Relaxed structures from a DFT study of an ordered alloy with Ge on 1 of 16 Si sites in Si (Fd-3m); neutral Si15Ge cell of symmetry F-43m, in shear on (111) along [11-2]

They can include metastable forms, forms that only their symmetry keeps from distorting, and reference structures, such as a clean host or a free molecule. Many lattices were held, and may come from another functional.

The crystal with its guest (Si15Ge), relaxed in r2SCAN with the lattice free:
{"group": "F-43m", "cell": {"a": 10.905}, "sites": [["Ge", "4a", 0, 0, 0], ["Si", "4b", 0, 0, 0.5], ["Si", "16e", 0.1249, 0.1249, 0.3751], ["Si", "16e", 0.1263, 0.1263, 0.8737], ["Si", "24g", 0, 0.25, 0.75]]}

The crystal with its guest (Si15Ge), relaxed in r2SCAN with its shear strain held at 1.4% and its other strains free:
{"group": "Cm", "cell": {"a": 13.294, "b": 7.723, "c": 7.758, "beta": 125.5}, "sites": [["Ge", "2a", 0.4998, 0.5, 0.9996], ["Si", "2a", 0.3738, 0.5, 0.6212], ["Si", "2a", 0.3738, 0.5, 0.1267], ["Si", "2a", 0.3752, 0, 0.1255], ["Si", "2a", 0.3752, 0, 0.6252], ["Si", "2a", 0.4999, 0, 0.9997], ["Si", "2a", 0.4999, 0, 0.4997], ["Si", "2a", 0.4999, 0.5, 0.4997], ["Si", "4b", 0.1251, 0.2501, 0.6253], ["Si", "4b", 0.1265, 0.2527, 0.1266], ["Si", "4b", 0.2499, 0.25, 0.4997], ["Si", "4b", 0.2499, 0.25, 0.9997]]}

The crystal with its guest (Si15Ge), relaxed in r2SCAN with its shear strain held at 3.5% and its other strains free:
{"group": "Cm", "cell": {"a": 13.213, "b": 7.738, "c": 7.831, "beta": 125.93}, "sites": [["Ge", "2a", 0.4995, 0.5, 0.9991], ["Si", "2a", 0.3741, 0.5, 0.6217], ["Si", "2a", 0.3741, 0.5, 0.1271], ["Si", "2a", 0.3754, 0, 0.1259], ["Si", "2a", 0.3754, 0, 0.6256], ["Si", "2a", 0.4996, 0, 0.9993], ["Si", "2a", 0.4996, 0, 0.4993], ["Si", "2a", 0.4997, 0.5, 0.4993], ["Si", "4b", 0.1254, 0.2502, 0.6257], ["Si", "4b", 0.1268, 0.2527, 0.1271], ["Si", "4b", 0.2496, 0.25, 0.4992], ["Si", "4b", 0.2496, 0.2501, 0.9994]]}

The crystal with its guest (Si15Ge), relaxed in r2SCAN with its shear strain held at 7% and its other strains free:
{"group": "Cm", "cell": {"a": 13.088, "b": 7.766, "c": 7.954, "beta": 126.74}, "sites": [["Ge", "2a", 0.499, 0.5, 0.9984], ["Si", "2a", 0.3744, 0.5, 0.622], ["Si", "2a", 0.3745, 0.5, 0.1276], ["Si", "2a", 0.3758, 0, 0.1264], ["Si", "2a", 0.3758, 0, 0.6261], ["Si", "2a", 0.4991, 0, 0.9987], ["Si", "2a", 0.4992, 0, 0.4987], ["Si", "2a", 0.4993, 0.5, 0.4988], ["Si", "4b", 0.1258, 0.2502, 0.6263], ["Si", "4b", 0.1272, 0.2527, 0.1277], ["Si", "4b", 0.2492, 0.25, 0.4987], ["Si", "4b", 0.2492, 0.2501, 0.9989]]}

The crystal with its guest (Si15Ge), relaxed in r2SCAN with its shear strain held at 10.5% and its other strains free:
{"group": "Cm", "cell": {"a": 12.977, "b": 7.794, "c": 8.077, "beta": 127.65}, "sites": [["Ge", "2a", 0.4983, 0.5, 0.9974], ["Si", "2a", 0.3748, 0.5, 0.6223], ["Si", "2a", 0.3749, 0.5, 0.1282], ["Si", "2a", 0.3763, 0, 0.1271], ["Si", "2a", 0.3763, 0, 0.6267], ["Si", "2a", 0.4987, 0, 0.9982], ["Si", "2a", 0.4988, 0, 0.4982], ["Si", "2a", 0.4989, 0.5, 0.4983], ["Si", "4b", 0.1264, 0.2502, 0.6271], ["Si", "4b", 0.1277, 0.2526, 0.1283], ["Si", "4b", 0.2487, 0.2499, 0.4981], ["Si", "4b", 0.2488, 0.25, 0.9985]]}

The crystal with its guest (Si15Ge), relaxed in r2SCAN with its shear strain held at 14% and its other strains free:
{"group": "Cm", "cell": {"a": 12.878, "b": 7.821, "c": 8.199, "beta": 128.66}, "sites": [["Ge", "2a", 0.4974, 0.5, 0.9964], ["Si", "2a", 0.3752, 0.5, 0.6225], ["Si", "2a", 0.3753, 0.5, 0.1288], ["Si", "2a", 0.3769, 0, 0.6274], ["Si", "2a", 0.377, 0, 0.1278], ["Si", "2a", 0.4981, 0, 0.9976], ["Si", "2a", 0.4983, 0, 0.4978], ["Si", "2a", 0.4984, 0.5, 0.4977], ["Si", "4b", 0.1271, 0.2502, 0.6277], ["Si", "4b", 0.1283, 0.2526, 0.1289], ["Si", "4b", 0.2481, 0.2498, 0.4974], ["Si", "4b", 0.2482, 0.2499, 0.9979]]}

The crystal with its guest (Si15Ge), relaxed in r2SCAN with its shear strain held at 17.5% and its other strains free:
{"group": "Cm", "cell": {"a": 12.788, "b": 7.852, "c": 8.319, "beta": 129.73}, "sites": [["Ge", "2a", 0.4966, 0.5, 0.9956], ["Si", "2a", 0.3756, 0.5, 0.6229], ["Si", "2a", 0.3758, 0.5, 0.1294], ["Si", "2a", 0.3776, 0, 0.628], ["Si", "2a", 0.3777, 0, 0.1285], ["Si", "2a", 0.4975, 0, 0.997], ["Si", "2a", 0.4977, 0, 0.4972], ["Si", "2a", 0.4978, 0.5, 0.4972], ["Si", "4b", 0.1277, 0.2502, 0.6284], ["Si", "4b", 0.129, 0.2526, 0.1297], ["Si", "4b", 0.2475, 0.2497, 0.4969], ["Si", "4b", 0.2476, 0.2498, 0.9972]]}

The crystal with its guest (Si15Ge), relaxed in r2SCAN with its shear strain held at 21% and its other strains free:
{"group": "Cm", "cell": {"a": 12.709, "b": 7.879, "c": 8.438, "beta": 130.86}, "sites": [["Ge", "2a", 0.0043, 0, 0.0052], ["Si", "2a", 0.0029, 0, 0.5035], ["Si", "2a", 0.003, 0.5, 0.5034], ["Si", "2a", 0.0032, 0.5, 0.0038], ["Si", "2a", 0.1215, 0.5, 0.8706], ["Si", "2a", 0.1215, 0.5, 0.3714], ["Si", "2a", 0.1237, 0, 0.8698], ["Si", "2a", 0.1238, 0, 0.3768], ["Si", "4b", 0.2531, 0.2503, 0.0036], ["Si", "4b", 0.2532, 0.2504, 0.5037], ["Si", "4b", 0.3701, 0.2474, 0.8695], ["Si", "4b", 0.3715, 0.2498, 0.371]]}

The crystal with its guest (Si15Ge), relaxed in r2SCAN with its shear strain held at 24.5% and its other strains free:
{"group": "Cm", "cell": {"a": 12.644, "b": 7.898, "c": 8.558, "beta": 132.04}, "sites": [["Ge", "2a", 0.4947, 0.5, 0.9941], ["Si", "2a", 0.377, 0.5, 0.6237], ["Si", "2a", 0.377, 0.5, 0.1313], ["Si", "2a", 0.3794, 0, 0.6293], ["Si", "2a", 0.3795, 0, 0.1302], ["Si", "2a", 0.4958, 0, 0.9952], ["Si", "2a", 0.496, 0, 0.4956], ["Si", "2a", 0.4962, 0.5, 0.4959], ["Si", "4b", 0.1294, 0.2503, 0.6298], ["Si", "4b", 0.1309, 0.2528, 0.1315], ["Si", "4b", 0.2459, 0.2496, 0.4956], ["Si", "4b", 0.2459, 0.2495, 0.9954]]}

The crystal with its guest (Si15Ge), relaxed in r2SCAN with its shear strain held at 28% and its other strains free:
{"group": "Cm", "cell": {"a": 12.58, "b": 7.923, "c": 8.675, "beta": 133.22}, "sites": [["Ge", "2a", 0.4936, 0.5, 0.9932], ["Si", "2a", 0.378, 0.5, 0.6242], ["Si", "2a", 0.378, 0.5, 0.1324], ["Si", "2a", 0.3805, 0, 0.6303], ["Si", "2a", 0.3805, 0, 0.1313], ["Si", "2a", 0.4947, 0, 0.9944], ["Si", "2a", 0.495, 0, 0.4948], ["Si", "2a", 0.4954, 0.5, 0.4952], ["Si", "4b", 0.1305, 0.2503, 0.6307], ["Si", "4b", 0.132, 0.2529, 0.1324], ["Si", "4b", 0.2448, 0.2495, 0.9944], ["Si", "4b", 0.2448, 0.2495, 0.4947]]}

The crystal with its guest (Si15Ge), relaxed in r2SCAN with its shear strain held at 31.5% and its other strains free:
{"group": "Cm", "cell": {"a": 12.52, "b": 7.961, "c": 8.786, "beta": 134.45}, "sites": [["Ge", "2a", 0.4925, 0.5, 0.9923], ["Si", "2a", 0.3788, 0.5, 0.1334], ["Si", "2a", 0.3788, 0.5, 0.6243], ["Si", "2a", 0.3814, 0, 0.631], ["Si", "2a", 0.3815, 0, 0.1322], ["Si", "2a", 0.4938, 0, 0.9937], ["Si", "2a", 0.4943, 0, 0.4942], ["Si", "2a", 0.4948, 0.5, 0.4947], ["Si", "4b", 0.1313, 0.2503, 0.6314], ["Si", "4b", 0.1329, 0.2529, 0.133], ["Si", "4b", 0.2439, 0.2495, 0.4941], ["Si", "4b", 0.2439, 0.2495, 0.9937]]}

The crystal with its guest (Si15Ge), relaxed in r2SCAN with its shear strain held at 35% and its other strains free:
{"group": "Cm", "cell": {"a": 12.432, "b": 7.991, "c": 8.711, "beta": 134.31}, "sites": [["Ge", "2a", 0.0001, 0, 0.009], ["Si", "2a", 0.0001, 0.5, 0.0074], ["Si", "2a", 0.0002, 0.5, 0.5064], ["Si", "2a", 0.0002, 0, 0.5071], ["Si", "2a", 0.245, 0.5, 0.8654], ["Si", "2a", 0.2494, 0, 0.8668], ["Si", "2a", 0.2504, 0.5, 0.3678], ["Si", "2a", 0.2546, 0, 0.375], ["Si", "4b", 0.2499, 0.2506, 0.5071], ["Si", "4b", 0.2504, 0.2494, 0.0075], ["Si", "4b", 0.4998, 0.2503, 0.3672], ["Si", "4b", 0.4999, 0.247, 0.8658]]}

The crystal with its guest (Si15Ge), relaxed in r2SCAN with its shear strain held at 42% and its other strains free:
{"group": "Cm", "cell": {"a": 12.225, "b": 8.04, "c": 8.272, "beta": 131.72}, "sites": [["Ge", "2a", 0.0011, 0, 0.0129], ["Si", "2a", 0.0006, 0.5, 0.0116], ["Si", "2a", 0.0007, 0.5, 0.5088], ["Si", "2a", 0.0008, 0, 0.5107], ["Si", "2a", 0.2438, 0.5, 0.8612], ["Si", "2a", 0.2488, 0, 0.8635], ["Si", "2a", 0.2497, 0.5, 0.3645], ["Si", "2a", 0.2547, 0, 0.3723], ["Si", "4b", 0.2507, 0.2505, 0.5109], ["Si", "4b", 0.2508, 0.2495, 0.0108], ["Si", "4b", 0.4991, 0.2505, 0.3633], ["Si", "4b", 0.4994, 0.2463, 0.8623]]}

The crystal with its guest (Si15Ge), relaxed in r2SCAN with its shear strain held at 45.5% and its other strains free:
{"group": "Cm", "cell": {"a": 12.121, "b": 8.053, "c": 8.05, "beta": 130.39}, "sites": [["Ge", "2a", 0.0016, 0, 0.0154], ["Si", "2a", 0.0007, 0.5, 0.5102], ["Si", "2a", 0.001, 0.5, 0.015], ["Si", "2a", 0.0011, 0, 0.5131], ["Si", "2a", 0.2428, 0.5, 0.8575], ["Si", "2a", 0.2486, 0, 0.8613], ["Si", "2a", 0.2497, 0.5, 0.3627], ["Si", "2a", 0.2549, 0, 0.3701], ["Si", "4b", 0.251, 0.2496, 0.0131], ["Si", "4b", 0.251, 0.2503, 0.5138], ["Si", "4b", 0.4988, 0.2506, 0.3607], ["Si", "4b", 0.4991, 0.2457, 0.8597]]}

The crystal with its guest (Si15Ge), relaxed in r2SCAN with its shear strain held at 38.5% and its other strains free:
{"group": "Cm", "cell": {"a": 12.321, "b": 8.023, "c": 8.484, "beta": 133.04}, "sites": [["Ge", "2a", 0.0005, 0, 0.0106], ["Si", "2a", 0.0003, 0.5, 0.0093], ["Si", "2a", 0.0004, 0.5, 0.5074], ["Si", "2a", 0.0005, 0, 0.5088], ["Si", "2a", 0.2446, 0.5, 0.8634], ["Si", "2a", 0.2492, 0, 0.8655], ["Si", "2a", 0.25, 0.5, 0.3662], ["Si", "2a", 0.2547, 0, 0.3738], ["Si", "4b", 0.2502, 0.2506, 0.5088], ["Si", "4b", 0.2505, 0.2495, 0.009], ["Si", "4b", 0.4995, 0.2504, 0.3655], ["Si", "4b", 0.4997, 0.2467, 0.8642]]}

The crystal with its guest (Si15Ge), relaxed in r2SCAN with its shear strain held at 33.25% and its other strains free:
{"group": "Cm", "cell": {"a": 12.49, "b": 7.975, "c": 8.825, "beta": 134.93}, "sites": [["Ge", "2a", 0.0001, 0, 0.0082], ["Si", "2a", 0, 0, 0.5063], ["Si", "2a", 0, 0.5, 0.0068], ["Si", "2a", 0, 0.5, 0.5057], ["Si", "2a", 0.2453, 0.5, 0.8661], ["Si", "2a", 0.2494, 0, 0.8674], ["Si", "2a", 0.2505, 0.5, 0.3685], ["Si", "2a", 0.2546, 0, 0.3755], ["Si", "4b", 0.2498, 0.2506, 0.5064], ["Si", "4b", 0.2503, 0.2494, 0.0069], ["Si", "4b", 0.4999, 0.2503, 0.368], ["Si", "4b", 0.5, 0.247, 0.8665]]}

The crystal with its guest (Si15Ge), relaxed in r2SCAN with its shear strain held at 34.12% and its other strains free:
{"group": "Cm", "cell": {"a": 12.465, "b": 7.981, "c": 8.77, "beta": 134.63}, "sites": [["Ge", "2a", 0.0001, 0, 0.0086], ["Si", "2a", 0.0001, 0.5, 0.0072], ["Si", "2a", 0.0001, 0, 0.5067], ["Si", "2a", 0.0001, 0.5, 0.506], ["Si", "2a", 0.2452, 0.5, 0.8657], ["Si", "2a", 0.2494, 0, 0.867], ["Si", "2a", 0.2505, 0.5, 0.3682], ["Si", "2a", 0.2547, 0, 0.3752], ["Si", "4b", 0.2498, 0.2506, 0.5067], ["Si", "4b", 0.2503, 0.2494, 0.0072], ["Si", "4b", 0.4999, 0.2504, 0.3676], ["Si", "4b", 0.4999, 0.247, 0.8661]]}

The crystal with its guest (Si15Ge), relaxed in PBEsol with the lattice free:
{"group": "F-43m", "cell": {"a": 10.897}, "sites": [["Ge", "4a", 0, 0, 0], ["Si", "4b", 0, 0, 0.5], ["Si", "16e", 0.1249, 0.1249, 0.3751], ["Si", "16e", 0.1263, 0.1263, 0.8737], ["Si", "24g", 0, 0.25, 0.25]]}

The crystal with its guest (Si15Ge), relaxed in PBEsol with its shear strain held at 1.4% and its other strains free:
{"group": "Cm", "cell": {"a": 13.287, "b": 7.715, "c": 7.753, "beta": 125.52}, "sites": [["Ge", "2a", 0.4998, 0.5, 0.9996], ["Si", "2a", 0.3738, 0.5, 0.6212], ["Si", "2a", 0.3738, 0.5, 0.1266], ["Si", "2a", 0.3752, 0, 0.1255], ["Si", "2a", 0.3752, 0, 0.6253], ["Si", "2a", 0.4998, 0, 0.9997], ["Si", "2a", 0.4998, 0, 0.4997], ["Si", "2a", 0.4999, 0.5, 0.4997], ["Si", "4b", 0.1251, 0.2501, 0.6253], ["Si", "4b", 0.1265, 0.2526, 0.1266], ["Si", "4b", 0.2498, 0.25, 0.4997], ["Si", "4b", 0.2498, 0.25, 0.9997]]}

The crystal with its guest (Si15Ge), relaxed in PBEsol with its shear strain held at 3.5% and its other strains free:
{"group": "Cm", "cell": {"a": 13.203, "b": 7.733, "c": 7.825, "beta": 125.94}, "sites": [["Ge", "2a", 0.4994, 0.5, 0.999], ["Si", "2a", 0.374, 0.5, 0.6216], ["Si", "2a", 0.3741, 0.5, 0.1271], ["Si", "2a", 0.3754, 0, 0.1259], ["Si", "2a", 0.3755, 0, 0.6257], ["Si", "2a", 0.4996, 0, 0.9993], ["Si", "2a", 0.4996, 0, 0.4993], ["Si", "2a", 0.4997, 0.5, 0.4993], ["Si", "4b", 0.1254, 0.2502, 0.6258], ["Si", "4b", 0.1267, 0.2526, 0.1271], ["Si", "4b", 0.2496, 0.25, 0.4992], ["Si", "4b", 0.2496, 0.25, 0.9994]]}

The crystal with its guest (Si15Ge), relaxed in PBEsol with its shear strain held at 7% and its other strains free:
{"group": "Cm", "cell": {"a": 13.075, "b": 7.761, "c": 7.946, "beta": 126.76}, "sites": [["Ge", "2a", 0.0012, 0, 0.0019], ["Si", "2a", 0.0007, 0, 0.5013], ["Si", "2a", 0.0009, 0.5, 0.5014], ["Si", "2a", 0.0009, 0.5, 0.0014], ["Si", "2a", 0.1241, 0.5, 0.3737], ["Si", "2a", 0.1241, 0.5, 0.8734], ["Si", "2a", 0.1255, 0, 0.8723], ["Si", "2a", 0.1256, 0, 0.3779], ["Si", "4b", 0.2508, 0.25, 0.0012], ["Si", "4b", 0.2509, 0.2501, 0.5014], ["Si", "4b", 0.3727, 0.2474, 0.8722], ["Si", "4b", 0.3741, 0.2498, 0.3735]]}

The crystal with its guest (Si15Ge), relaxed in PBEsol with its shear strain held at 10.5% and its other strains free:
{"group": "Cm", "cell": {"a": 12.961, "b": 7.788, "c": 8.066, "beta": 127.68}, "sites": [["Ge", "2a", 0.4981, 0.5, 0.9972], ["Si", "2a", 0.3749, 0.5, 0.6225], ["Si", "2a", 0.3749, 0.5, 0.1284], ["Si", "2a", 0.3765, 0, 0.627], ["Si", "2a", 0.3765, 0, 0.1273], ["Si", "2a", 0.4985, 0, 0.9979], ["Si", "2a", 0.4986, 0, 0.498], ["Si", "2a", 0.4988, 0.5, 0.498], ["Si", "4b", 0.1265, 0.2502, 0.6273], ["Si", "4b", 0.1279, 0.2526, 0.1286], ["Si", "4b", 0.2485, 0.2498, 0.4979], ["Si", "4b", 0.2486, 0.2499, 0.9981]]}

The crystal with its guest (Si15Ge), relaxed in PBEsol with its shear strain held at 14% and its other strains free:
{"group": "Cm", "cell": {"a": 12.859, "b": 7.818, "c": 8.185, "beta": 128.7}, "sites": [["Ge", "2a", 0.0026, 0, 0.0035], ["Si", "2a", 0.0018, 0, 0.5026], ["Si", "2a", 0.002, 0.5, 0.5026], ["Si", "2a", 0.0021, 0.5, 0.0027], ["Si", "2a", 0.1228, 0.5, 0.872], ["Si", "2a", 0.1228, 0.5, 0.3724], ["Si", "2a", 0.1246, 0, 0.8711], ["Si", "2a", 0.1246, 0, 0.3771], ["Si", "4b", 0.252, 0.2502, 0.0026], ["Si", "4b", 0.2521, 0.2502, 0.5027], ["Si", "4b", 0.3714, 0.2474, 0.8707], ["Si", "4b", 0.3728, 0.2498, 0.3721]]}

The crystal with its guest (Si15Ge), relaxed in PBEsol with its shear strain held at 17.5% and its other strains free:
{"group": "Cm", "cell": {"a": 12.765, "b": 7.844, "c": 8.303, "beta": 129.78}, "sites": [["Ge", "2a", 0.4965, 0.5, 0.9956], ["Si", "2a", 0.3759, 0.5, 0.6233], ["Si", "2a", 0.3759, 0.5, 0.1297], ["Si", "2a", 0.378, 0, 0.6284], ["Si", "2a", 0.3781, 0, 0.1289], ["Si", "2a", 0.4972, 0, 0.9966], ["Si", "2a", 0.4973, 0, 0.4967], ["Si", "2a", 0.4974, 0.5, 0.4968], ["Si", "4b", 0.1279, 0.2502, 0.6286], ["Si", "4b", 0.1295, 0.2526, 0.1302], ["Si", "4b", 0.2472, 0.2496, 0.4967], ["Si", "4b", 0.2472, 0.2496, 0.9966]]}

The crystal with its guest (Si15Ge), relaxed in PBEsol with its shear strain held at 21% and its other strains free:
{"group": "Cm", "cell": {"a": 12.687, "b": 7.861, "c": 8.422, "beta": 130.92}, "sites": [["Ge", "2a", 0.4953, 0.5, 0.9945], ["Si", "2a", 0.3767, 0.5, 0.6237], ["Si", "2a", 0.3767, 0.5, 0.1306], ["Si", "2a", 0.3792, 0, 0.6294], ["Si", "2a", 0.3792, 0, 0.13], ["Si", "2a", 0.4963, 0, 0.9957], ["Si", "2a", 0.4963, 0, 0.4958], ["Si", "2a", 0.4964, 0.5, 0.4958], ["Si", "4b", 0.1289, 0.2502, 0.6295], ["Si", "4b", 0.1306, 0.2527, 0.1312], ["Si", "4b", 0.2461, 0.2494, 0.4958], ["Si", "4b", 0.2463, 0.2495, 0.9956]]}

The crystal with its guest (Si15Ge), relaxed in PBEsol with its shear strain held at 24.5% and its other strains free:
{"group": "Cm", "cell": {"a": 12.61, "b": 7.884, "c": 8.537, "beta": 132.07}, "sites": [["Ge", "2a", 0.4942, 0.5, 0.9935], ["Si", "2a", 0.3774, 0.5, 0.6243], ["Si", "2a", 0.3775, 0.5, 0.1316], ["Si", "2a", 0.3803, 0, 0.6305], ["Si", "2a", 0.3804, 0, 0.1311], ["Si", "2a", 0.4953, 0, 0.4949], ["Si", "2a", 0.4954, 0.5, 0.4949], ["Si", "2a", 0.4954, 0, 0.9949], ["Si", "4b", 0.1299, 0.2502, 0.6304], ["Si", "4b", 0.1318, 0.2528, 0.1323], ["Si", "4b", 0.2451, 0.2493, 0.4949], ["Si", "4b", 0.2452, 0.2493, 0.9945]]}

The crystal with its guest (Si15Ge), relaxed in PBEsol with its shear strain held at 31.5% and its other strains free:
{"group": "Cm", "cell": {"a": 12.466, "b": 7.952, "c": 8.752, "beta": 134.49}, "sites": [["Ge", "2a", 0.4921, 0.5, 0.992], ["Si", "2a", 0.3789, 0.5, 0.625], ["Si", "2a", 0.379, 0.5, 0.1331], ["Si", "2a", 0.3827, 0, 0.6326], ["Si", "2a", 0.3827, 0, 0.133], ["Si", "2a", 0.4932, 0.5, 0.4931], ["Si", "2a", 0.4932, 0, 0.4931], ["Si", "2a", 0.4937, 0, 0.9936], ["Si", "4b", 0.1316, 0.2501, 0.6317], ["Si", "4b", 0.1345, 0.2529, 0.1345], ["Si", "4b", 0.2431, 0.249, 0.4936], ["Si", "4b", 0.2431, 0.249, 0.9924]]}

The crystal with its guest (Si15Ge), relaxed in PBEsol with its shear strain held at 35% and its other strains free:
{"group": "Cm", "cell": {"a": 12.375, "b": 7.974, "c": 8.662, "beta": 134.28}, "sites": [["Ge", "2a", 0.0002, 0, 0.0096], ["Si", "2a", 0.0001, 0, 0.5085], ["Si", "2a", 0.0001, 0.5, 0.5084], ["Si", "2a", 0.0001, 0.5, 0.0079], ["Si", "2a", 0.2458, 0.5, 0.8656], ["Si", "2a", 0.2498, 0.5, 0.3655], ["Si", "2a", 0.25, 0, 0.8656], ["Si", "2a", 0.254, 0, 0.3738], ["Si", "4b", 0.2494, 0.2511, 0.5079], ["Si", "4b", 0.2508, 0.2489, 0.0092], ["Si", "4b", 0.4999, 0.2501, 0.3668], ["Si", "4b", 0.4999, 0.2469, 0.8636]]}

The crystal with its guest (Si15Ge), relaxed in PBEsol with its shear strain held at 28% and its other strains free:
{"group": "Cm", "cell": {"a": 12.532, "b": 7.926, "c": 8.642, "beta": 133.29}, "sites": [["Ge", "2a", 0.4933, 0.5, 0.9929], ["Si", "2a", 0.3779, 0.5, 0.132], ["Si", "2a", 0.3781, 0.5, 0.6244], ["Si", "2a", 0.3811, 0, 0.6311], ["Si", "2a", 0.3817, 0, 0.1322], ["Si", "2a", 0.4945, 0.5, 0.4943], ["Si", "2a", 0.4945, 0, 0.4944], ["Si", "2a", 0.4947, 0, 0.9944], ["Si", "4b", 0.1306, 0.2501, 0.6308], ["Si", "4b", 0.1329, 0.2528, 0.1331], ["Si", "4b", 0.2442, 0.2493, 0.4945], ["Si", "4b", 0.2444, 0.2491, 0.9937]]}

The crystal with its guest (Si15Ge), relaxed in RPBE with the lattice free:
{"group": "F-43m", "cell": {"a": 11.029}, "sites": [["Ge", "4a", 0, 0, 0], ["Si", "4b", 0, 0, 0.5], ["Si", "16e", 0.1249, 0.1249, 0.6249], ["Si", "16e", 0.1266, 0.1266, 0.1266], ["Si", "24g", 0, 0.25, 0.25]]}

The crystal with its guest (Si15Ge), relaxed in RPBE with its shear strain held at 1.4% and its other strains free:
{"group": "Cm", "cell": {"a": 13.447, "b": 7.809, "c": 7.847, "beta": 125.51}, "sites": [["Ge", "2a", 0.4998, 0.5, 0.9996], ["Si", "2a", 0.3735, 0.5, 0.6204], ["Si", "2a", 0.3735, 0.5, 0.1269], ["Si", "2a", 0.3752, 0, 0.1255], ["Si", "2a", 0.3752, 0, 0.6252], ["Si", "2a", 0.4999, 0, 0.4997], ["Si", "2a", 0.4999, 0.5, 0.4997], ["Si", "2a", 0.4999, 0, 0.9998], ["Si", "4b", 0.1251, 0.2502, 0.6253], ["Si", "4b", 0.1268, 0.2532, 0.1269], ["Si", "4b", 0.2498, 0.25, 0.4996], ["Si", "4b", 0.2499, 0.2501, 0.9998]]}

The crystal with its guest (Si15Ge), relaxed in RPBE with its shear strain held at 3.5% and its other strains free:
{"group": "Cm", "cell": {"a": 13.363, "b": 7.825, "c": 7.92, "beta": 125.93}, "sites": [["Ge", "2a", 0.0005, 0, 0.0009], ["Si", "2a", 0.0003, 0, 0.5006], ["Si", "2a", 0.0004, 0.5, 0.0006], ["Si", "2a", 0.0004, 0.5, 0.5007], ["Si", "2a", 0.1246, 0.5, 0.3744], ["Si", "2a", 0.1246, 0.5, 0.8741], ["Si", "2a", 0.1262, 0, 0.8727], ["Si", "2a", 0.1263, 0, 0.3793], ["Si", "4b", 0.2504, 0.2499, 0.0005], ["Si", "4b", 0.2504, 0.25, 0.5008], ["Si", "4b", 0.373, 0.2468, 0.8727], ["Si", "4b", 0.3746, 0.2498, 0.3743]]}

The crystal with its guest (Si15Ge), relaxed in RPBE with its shear strain held at 7% and its other strains free:
{"group": "Cm", "cell": {"a": 13.235, "b": 7.853, "c": 8.044, "beta": 126.73}, "sites": [["Ge", "2a", 0.0011, 0, 0.0017], ["Si", "2a", 0.0006, 0, 0.5012], ["Si", "2a", 0.0008, 0.5, 0.5012], ["Si", "2a", 0.0008, 0.5, 0.0012], ["Si", "2a", 0.1242, 0.5, 0.3739], ["Si", "2a", 0.1242, 0.5, 0.8735], ["Si", "2a", 0.1258, 0, 0.8721], ["Si", "2a", 0.1259, 0, 0.3789], ["Si", "4b", 0.2508, 0.25, 0.001], ["Si", "4b", 0.2508, 0.25, 0.5014], ["Si", "4b", 0.3726, 0.2468, 0.8721], ["Si", "4b", 0.3742, 0.2498, 0.3737]]}

The crystal with its guest (Si15Ge), relaxed in RPBE with its shear strain held at 10.5% and its other strains free:
{"group": "Cm", "cell": {"a": 13.122, "b": 7.881, "c": 8.168, "beta": 127.64}, "sites": [["Ge", "2a", 0.4983, 0.5, 0.9975], ["Si", "2a", 0.3745, 0.5, 0.6215], ["Si", "2a", 0.3746, 0.5, 0.1285], ["Si", "2a", 0.3763, 0, 0.127], ["Si", "2a", 0.3763, 0, 0.6267], ["Si", "2a", 0.4988, 0, 0.9982], ["Si", "2a", 0.4988, 0, 0.4982], ["Si", "2a", 0.4989, 0.5, 0.4983], ["Si", "4b", 0.1264, 0.2502, 0.627], ["Si", "4b", 0.1279, 0.2532, 0.1285], ["Si", "4b", 0.2487, 0.2499, 0.4981], ["Si", "4b", 0.2488, 0.25, 0.9985]]}

The crystal with its guest (Si15Ge), relaxed in RPBE with its shear strain held at 14% and its other strains free:
{"group": "Cm", "cell": {"a": 13.02, "b": 7.909, "c": 8.291, "beta": 128.65}, "sites": [["Ge", "2a", 0.4976, 0.5, 0.9967], ["Si", "2a", 0.3749, 0.5, 0.6218], ["Si", "2a", 0.375, 0.5, 0.1292], ["Si", "2a", 0.3769, 0, 0.6273], ["Si", "2a", 0.3769, 0, 0.1277], ["Si", "2a", 0.4982, 0, 0.9976], ["Si", "2a", 0.4982, 0, 0.4977], ["Si", "2a", 0.4984, 0.5, 0.4977], ["Si", "4b", 0.127, 0.2503, 0.6276], ["Si", "4b", 0.1286, 0.2532, 0.1292], ["Si", "4b", 0.2481, 0.2499, 0.4974], ["Si", "4b", 0.2482, 0.2499, 0.9979]]}

The crystal with its guest (Si15Ge), relaxed in RPBE with its shear strain held at 17.5% and its other strains free:
{"group": "Cm", "cell": {"a": 12.927, "b": 7.939, "c": 8.41, "beta": 129.73}, "sites": [["Ge", "2a", 0.4968, 0.5, 0.9959], ["Si", "2a", 0.3754, 0.5, 0.6221], ["Si", "2a", 0.3755, 0.5, 0.1299], ["Si", "2a", 0.3776, 0, 0.6279], ["Si", "2a", 0.3776, 0, 0.1284], ["Si", "2a", 0.4975, 0, 0.997], ["Si", "2a", 0.4976, 0, 0.4971], ["Si", "2a", 0.4978, 0.5, 0.4972], ["Si", "4b", 0.1276, 0.2503, 0.6282], ["Si", "4b", 0.1293, 0.2532, 0.13], ["Si", "4b", 0.2475, 0.2498, 0.4969], ["Si", "4b", 0.2476, 0.2498, 0.9972]]}

The crystal with its guest (Si15Ge), relaxed in RPBE with its shear strain held at 21% and its other strains free:
{"group": "Cm", "cell": {"a": 12.844, "b": 7.965, "c": 8.529, "beta": 130.87}, "sites": [["Ge", "2a", 0.4958, 0.5, 0.9951], ["Si", "2a", 0.376, 0.5, 0.6223], ["Si", "2a", 0.3761, 0.5, 0.1308], ["Si", "2a", 0.3784, 0, 0.6285], ["Si", "2a", 0.3785, 0, 0.1293], ["Si", "2a", 0.4968, 0, 0.9962], ["Si", "2a", 0.4969, 0, 0.4965], ["Si", "2a", 0.4971, 0.5, 0.4966], ["Si", "4b", 0.1284, 0.2503, 0.6289], ["Si", "4b", 0.1302, 0.2533, 0.1308], ["Si", "4b", 0.2467, 0.2497, 0.4963], ["Si", "4b", 0.2468, 0.2497, 0.9963]]}
